Relaxed point defects in SbCuTe2 (Pnma)

Each is one defect in a periodic cell, named by the atoms that it adds and removes. Nearby atoms may have rearranged, and its site needn't be the most stable one. Unless it was free, the lattice is the bulk crystal's, which may come from another functional.

Sb in place of one Te atom (Cu16Sb17Te31, charge -1), relaxed in r2SCAN+rVV10:
64
Lattice="6.8081 -8.5179 0 6.8081 8.5179 0 0 0 15.7776" pbc="T T T"
Sb 8.319 -3.198 0.878
Sb 1.495 1.071 0.909
Sb 8.312 1.071 0.868
Sb 8.319 5.339 0.877
Te 4.267 -3.197 1.509
Te 4.26 1.064 1.505
Te 11.076 1.064 1.495
Te 4.266 5.325 1.51
Cu 5.047 -5.328 2.674
Cu 5.046 -1.064 2.677
Cu 11.855 -1.062 2.673
Cu 5.045 3.192 2.68
Te 7.591 -5.313 2.78
Te 7.595 -1.05 2.757
Te 7.594 3.186 2.756
Te 7.591 7.451 2.779
Te 10.991 -1.065 5.102
Te 4.187 -1.047 5.108
Te 4.186 3.171 5.109
Te 10.99 3.191 5.102
Cu 8.451 -5.326 5.213
Cu 1.643 -1.066 5.213
Cu 8.443 -1.058 5.182
Cu 8.441 3.183 5.182
Te 7.659 -3.175 6.324
Te 7.661 5.3 6.327
Te 0.858 1.063 6.36
Te 7.687 1.063 6.373
Sb 4.916 -3.188 6.978
Sb 4.931 1.063 7.024
Sb 11.724 1.063 7.002
Sb 4.918 5.315 6.979
Sb 8.725 -1.132 8.748
Sb 8.729 3.237 8.752
Sb 8.752 -5.451 8.89
Sb 1.948 -0.963 8.901
Te 5.947 -5.325 9.386
Te 5.967 -1.073 9.4
Te 12.755 -1.069 9.391
Te 5.972 3.194 9.403
Cu 5.161 -3.198 10.565
Cu 5.232 1.06 10.562
Te 9.421 1.053 10.627
Cu 11.971 1.064 10.558
Cu 5.162 5.322 10.566
Te 2.618 -3.179 10.679
Te 9.426 -3.227 10.674
Sb 2.705 1.056 10.759
Te 6.029 -7.457 12.985
Te 6.022 -3.191 12.996
Te 6.025 1.062 13.025
Te 6.022 5.316 12.999
Cu 8.567 -3.197 13.095
Cu 1.756 1.063 13.102
Cu 8.569 1.062 13.059
Cu 8.566 5.324 13.106
Te 9.331 -5.321 14.288
Te 2.526 -1.07 14.291
Te 9.342 -1.062 14.252
Te 9.345 3.184 14.25
Sb 5.295 -5.336 14.863
Sb 5.29 -1.076 14.892
Sb 12.101 -1.06 14.865
Sb 5.288 3.198 14.894

Sb in place of one Cu atom (Cu15Sb17Te32, charge +2), relaxed in r2SCAN+rVV10:
64
Lattice="6.8081 -8.5179 0 6.8081 8.5179 0 0 0 15.7776" pbc="T T T"
Sb 8.315 1.064 0.946
Sb 8.293 -3.085 0.999
Sb 1.476 1.063 1.004
Sb 8.296 5.209 0.997
Te 4.256 1.065 1.493
Te 11.081 1.065 1.536
Te 4.275 -3.212 1.556
Te 4.272 5.339 1.555
Cu 5.054 -5.332 2.711
Cu 11.863 -1.058 2.706
Cu 5.011 -1.039 2.698
Cu 5.013 3.169 2.699
Te 7.589 -5.292 2.809
Te 7.59 7.419 2.807
Te 7.544 -1.005 2.858
Te 7.546 3.133 2.861
Te 4.173 -1.051 5.127
Te 11.003 -1.074 5.124
Te 4.174 3.182 5.127
Te 11.002 3.205 5.127
Cu 8.448 -5.321 5.222
Cu 1.638 -1.065 5.221
Cu 8.486 -1.023 5.234
Cu 8.485 3.157 5.24
Te 7.62 -3.159 6.306
Te 7.62 5.292 6.309
Te 7.649 -7.452 6.352
Te 7.702 1.065 6.424
Sb 4.869 -3.184 6.994
Sb 4.944 1.065 7.027
Sb 11.716 1.066 7.009
Sb 4.868 5.316 6.993
Sb 8.652 -5.089 8.531
Sb 1.845 -1.294 8.532
Sb 8.739 -1.015 8.787
Sb 8.74 3.148 8.787
Te 5.954 -5.292 9.368
Te 5.985 -1.072 9.408
Te 5.985 3.204 9.407
Te 5.954 7.423 9.368
Te 2.762 1.066 10.089
Cu 11.995 1.066 10.49
Te 2.635 -3.195 10.615
Cu 5.171 -3.19 10.57
Te 9.443 -3.19 10.615
Cu 5.269 1.066 10.565
Cu 5.171 5.321 10.568
Te 9.449 1.066 10.689
Sb 1.939 1.064 12.871
Te 6.031 -3.174 13.01
Cu 8.582 -3.152 13.013
Te 6.001 1.065 13.005
Te 12.657 1.065 12.993
Te 6.033 5.313 13.007
Cu 8.586 5.277 13.015
Cu 8.567 1.064 13.124
Te 9.355 -1.069 14.264
Te 9.361 3.195 14.265
Te 9.353 -5.084 14.471
Te 2.544 -1.306 14.472
Sb 5.346 -1.066 14.901
Sb 5.351 3.202 14.897
Sb 5.283 -5.219 14.99
Sb 12.085 -1.166 14.993
